Relaxed structures: P63/mmc Sr(10-10) on Fd-3m Bi2Ru2O7(111)

3 cells of Sr(10-10) on 2 of Bi2Ru2O7(111), with [0001] along [10-1]; the film is strained by +2.2% and −2.0% in the plane and +0.4% along its normal. The learned potential PET-MAD placed the film on the substrate, for up to three pairs of terminations. DFT then relaxed up to 6 Å on each side of the interface, with the rest of the substrate held and the rest of the film rigid, and the same atoms of each slab alone.

The interface (16 Bi, 56 O, 16 Ru and 24 Sr atoms), relaxed in r2SCAN+rVV10:
112
Lattice="7.2593 0 0 0 12.5734 0 0 0 38.4" pbc="T T F"
O 1.497 5.06 7.232
O 5.127 11.346 7.232
O 0.074 2.598 7.274
O 5.924 5.053 7.254
Bi 3.403 6.183 7.273
O 3.704 8.884 7.274
O 2.295 11.34 7.254
Bi 7.033 12.47 7.273
Ru 5.566 3.223 7.639
Ru 1.937 9.509 7.639
O 5.162 1.256 7.698
Ru 1.819 3.17 7.7
O 3.666 3.843 7.686
Ru 0.018 6.275 7.699
O 1.533 7.542 7.698
Ru 5.448 9.456 7.7
O 0.037 10.13 7.686
Ru 3.648 12.562 7.699
O 2.302 1.332 8.155
O 5.932 7.618 8.155
O 3.614 6.281 9.352
O 7.244 12.568 9.352
O 5.769 3.326 9.546
O 2.139 9.613 9.546
O 1.534 3.338 9.592
O 0.022 5.948 9.592
O 5.164 9.624 9.592
O 3.652 12.235 9.592
Bi 1.84 1.062 10.416
Bi 5.469 7.348 10.416
Ru 0.012 4.2 10.525
Ru 3.642 10.487 10.525
Bi 5.561 1.068 10.678
Bi 3.681 4.293 10.69
Bi 1.932 7.355 10.678
Bi 0.052 10.58 10.69
O 3.661 2.12 11.171
O 0.032 8.407 11.171
O 7.226 2.484 11.561
O 5.768 5.014 11.565
O 1.513 5.06 11.567
O 3.596 8.771 11.561
O 2.138 11.301 11.565
O 5.143 11.346 11.567
O 5.801 0.848 13.019
O 3.651 4.562 13.007
O 2.164 7.148 13.007
O 0.017 10.918 12.994
O 1.481 0.863 13.095
O 5.117 7.154 13.101
Ru 0.02 2.07 13.51
Bi 3.554 2.151 13.505
Ru 1.843 5.253 13.512
Ru 5.461 5.266 13.494
Bi 7.186 8.271 13.495
Ru 3.643 8.388 13.498
Ru 5.489 11.543 13.528
Ru 1.803 11.567 13.505
O 1.515 3.327 14.005
O 5.798 3.355 14.039
O 0.024 5.941 13.994
O 5.153 9.61 14.014
O 3.644 12.2 14.033
O 2.173 9.661 14.07
O 0.026 1.66 15.533
O 5.101 5.431 15.48
O 2.184 5.506 15.48
O 3.576 8.055 15.532
O 1.474 11.731 15.542
O 5.766 11.734 15.569
O 0.048 8.244 15.74
O 3.657 2.163 15.796
Bi 3.689 12.483 16.233
Bi 5.454 3.419 16.292
Bi 5.318 9.269 16.316
Bi 1.867 9.57 16.266
Bi 1.58 2.984 16.417
Bi 0.251 6.154 16.412
Ru 3.64 6.292 16.55
Ru 7.221 12.553 16.679
O 3.637 10.435 17.402
O 3.784 4.468 17.732
O 1.728 1.146 17.76
O 0.024 4.095 17.783
O 1.907 7.094 17.782
O 5.332 7.38 17.771
O 5.606 0.688 18.105
O 7.066 10.716 18.164
Sr 3.853 2.246 18.803
Sr 0.168 8.434 18.96
Sr 4.922 11.178 19.172
Sr 3.729 6.388 19.254
Sr 0.485 0.164 19.473
Sr 0.12 4.314 20.019
Sr 3.551 8.701 22.614
Sr 3.571 0.328 22.704
Sr 3.601 4.411 22.715
Sr 7.193 2.359 23.758
Sr 7.193 6.551 23.758
Sr 7.193 10.742 23.758
Sr 3.561 2.362 26.201
Sr 3.561 6.553 26.201
Sr 3.561 10.744 26.201
Sr 7.199 0.267 27.496
Sr 7.199 4.458 27.496
Sr 7.199 8.649 27.496
Sr 3.565 0.261 29.916
Sr 3.565 4.452 29.916
Sr 3.565 8.643 29.916
Sr 7.195 2.356 31.133
Sr 7.195 6.547 31.133
Sr 7.195 10.738 31.133

The slab of Fd-3m Bi2Ru2O7(111) alone (16 Bi, 56 O and 16 Ru atoms), relaxed in r2SCAN+rVV10:
88
Lattice="7.2593 0 0 0 12.5734 0 0 0 24" pbc="T T F"
O 0.074 2.598 6.837
O 1.497 5.06 6.796
O 5.924 5.053 6.818
Bi 3.403 6.183 6.836
O 3.704 8.884 6.837
O 2.295 11.34 6.818
O 5.127 11.346 6.796
Bi 7.033 12.47 6.836
Ru 5.566 3.223 7.202
O 3.666 3.843 7.249
Ru 1.937 9.509 7.202
O 0.037 10.13 7.249
O 5.162 1.256 7.261
Ru 1.819 3.17 7.263
Ru 0.018 6.275 7.263
O 1.533 7.542 7.261
Ru 5.448 9.456 7.263
Ru 3.648 12.562 7.263
O 2.302 1.332 7.718
O 5.932 7.618 7.718
O 3.614 6.281 8.916
O 7.244 12.568 8.916
O 5.769 3.326 9.109
O 2.139 9.613 9.109
O 1.534 3.338 9.156
O 0.022 5.948 9.155
O 5.164 9.624 9.156
O 3.652 12.235 9.155
Bi 1.84 1.062 9.98
Bi 5.469 7.348 9.98
Ru 0.012 4.2 10.088
Ru 3.642 10.487 10.088
Bi 5.561 1.068 10.241
Bi 1.932 7.355 10.241
Bi 3.681 4.293 10.254
Bi 0.052 10.58 10.254
O 3.661 2.12 10.735
O 0.032 8.407 10.735
O 7.226 2.484 11.124
O 5.768 5.014 11.129
O 1.513 5.06 11.131
O 3.596 8.771 11.124
O 2.138 11.301 11.129
O 5.143 11.346 11.131
O 5.777 0.885 12.539
O 3.636 4.562 12.543
O 2.132 7.167 12.557
O 0.005 10.832 12.567
O 1.406 0.826 12.655
O 4.979 7.048 12.661
Bi 3.649 2.04 13.132
Ru 0.017 2.13 13.073
Ru 1.827 5.239 13.093
Ru 5.456 5.245 13.075
Ru 3.676 8.357 13.051
Ru 1.831 11.56 13.06
Ru 5.46 11.552 13.121
Bi 0.219 8.59 13.278
O 2.191 9.643 13.356
O 1.485 3.346 13.595
O 5.708 3.293 13.59
O 0.005 5.827 13.573
O 5.114 9.641 13.628
O 3.635 12.207 13.613
O 2.32 5.494 14.895
O 3.731 7.877 14.949
O 6.005 11.92 14.862
O 5.123 5.389 15.037
O 1.467 11.886 14.954
O 7.249 1.841 15.063
O 3.585 1.927 15.284
O 0.178 8.679 15.475
Bi 1.71 3.055 16.028
Bi 7.136 6.23 15.955
Bi 5.016 9.216 16.014
Bi 3.247 12.371 16.047
Ru 7.164 0.068 16.082
Bi 5.465 3.101 16.072
Ru 3.592 6.169 16.083
O 3.042 10.115 16.69
O 7.21 4.227 16.802
O 1.526 0.949 16.914
O 5.203 7.177 16.904
O 2.152 7.069 17.012
O 5.921 0.985 17.087
O 3.676 4.639 17.081
O 0.033 11.103 17.157
Bi 1.271 9.219 17.279

The strained slab of P63/mmc Sr(10-10) alone (24 Sr atoms), relaxed in r2SCAN+rVV10:
24
Lattice="7.2593 0 0 0 12.5734 0 0 0 25.6" pbc="T T F"
Sr 3.594 2.336 6.652
Sr 3.594 6.526 6.655
Sr 3.595 10.719 6.653
Sr 7.224 0.241 7.863
Sr 7.225 4.43 7.864
Sr 7.223 8.626 7.863
Sr 3.598 0.243 10.273
Sr 3.596 4.434 10.274
Sr 3.594 8.627 10.272
Sr 7.225 2.341 11.574
Sr 7.225 6.532 11.574
Sr 7.225 10.723 11.574
Sr 3.593 2.343 14.017
Sr 3.593 6.534 14.017
Sr 3.593 10.726 14.017
Sr 7.231 0.248 15.312
Sr 7.231 4.439 15.312
Sr 7.231 8.631 15.312
Sr 3.596 0.242 17.732
Sr 3.596 4.433 17.732
Sr 3.596 8.624 17.732
Sr 7.227 2.337 18.948
Sr 7.227 6.528 18.948
Sr 7.227 10.72 18.948

The interface (16 Bi, 56 O, 16 Ru and 24 Sr atoms), relaxed in r2SCAN+rVV10:
112
Lattice="7.2593 0 0 0 12.5734 0 0 0 38.4" pbc="T T F"
O 5.034 1.269 7.03
O 1.404 7.555 7.03
O 2.199 1.258 7.103
O 5.829 7.545 7.103
O 0.179 4.093 7.165
O 3.808 10.38 7.165
O 3.65 3.831 7.255
O 0.021 10.117 7.255
Bi 0.355 2.033 7.89
Bi 3.985 8.319 7.89
Ru 3.763 1.996 8.008
Ru 0.134 8.282 8.008
Bi 1.903 5.022 8.124
Bi 5.51 4.957 8.134
Bi 1.88 11.244 8.134
Bi 5.532 11.309 8.124
O 3.79 6.219 8.836
O 0.16 12.506 8.836
O 2.077 2.939 9.104
O 5.707 9.225 9.104
O 3.639 0.505 9.205
O 5.077 2.94 9.16
O 0.009 6.792 9.205
O 1.447 9.226 9.16
O 5.825 5.004 10.545
O 2.195 11.291 10.545
O 1.457 5.019 10.578
O 5.086 11.305 10.578
O 7.257 2.451 10.668
O 3.627 8.737 10.668
Ru 3.637 0 11.043
Bi 0.029 0.156 10.999
Ru 0.007 6.287 11.043
Bi 3.659 6.443 10.999
Ru 5.424 3.129 11.079
Ru 1.812 3.15 11.09
Ru 1.794 9.416 11.079
Ru 5.442 9.437 11.09
O 2.121 1.221 11.545
O 3.622 3.689 11.509
O 5.75 7.507 11.545
O 7.252 9.975 11.509
O 5.122 1.224 11.569
O 1.493 7.511 11.569
O 3.768 12.103 12.949
O 5.736 3.325 13.037
O 1.444 3.363 12.993
O 7.122 5.819 12.954
O 2.121 9.627 13.035
O 5.1 9.576 13.012
O 7.211 0.223 13.438
O 3.741 6.375 13.38
Bi 5.266 0.978 13.93
Bi 3.713 4.175 13.854
Bi 0.225 10.534 13.938
Ru 7.239 4.183 14.022
Bi 5.583 7.333 13.966
Ru 3.679 10.428 14.006
Bi 1.769 1.21 14.23
Bi 1.907 7.326 14.241
O 1.51 5.011 14.982
O 5.584 5.068 15.016
O 2.176 11.348 14.976
O 0.111 2.495 15.057
O 3.636 8.607 15.08
O 0.209 8.684 15.118
O 4.992 11.478 15.094
O 3.543 2.483 15.344
O 1.461 0.779 16.465
O 1.667 6.997 16.592
O 5.543 7.343 16.742
Ru 0.84 5.229 16.797
Ru 7.065 1.847 16.882
Ru 5.851 5.37 16.949
Ru 4.234 8.855 16.944
O 0.296 10.931 16.853
Ru 4.519 11.35 16.959
Ru 2.266 11.651 16.965
Bi 0.439 8.845 17.17
O 5.661 0.581 17.257
O 5.698 3.323 17.296
Bi 3.516 2.856 17.369
O 3.689 4.938 17.427
O 2.485 9.664 17.437
O 1.172 3.361 17.467
O 5.049 10.055 18.562
O 7.202 5.794 18.749
Sr 2.423 6.271 18.863
Sr 6.817 11.833 18.946
O 1.968 12.019 19.04
Sr 6.85 3.554 19.35
Sr 5.776 7.583 19.31
Sr 3.03 10.074 19.824
Sr 2.952 1.126 20.175
Sr 7.1 5.631 22.764
Sr 6.973 9.783 22.792
Sr 6.914 1.379 22.883
Sr 3.389 3.495 23.927
Sr 3.389 7.686 23.927
Sr 3.389 11.877 23.927
Sr 7.016 3.497 26.37
Sr 7.016 7.689 26.37
Sr 7.016 11.88 26.37
Sr 3.395 1.402 27.664
Sr 3.395 5.593 27.664
Sr 3.395 9.785 27.664
Sr 7.02 1.396 30.085
Sr 7.02 5.587 30.085
Sr 7.02 9.779 30.085
Sr 3.391 3.491 31.301
Sr 3.391 7.683 31.301
Sr 3.391 11.874 31.301
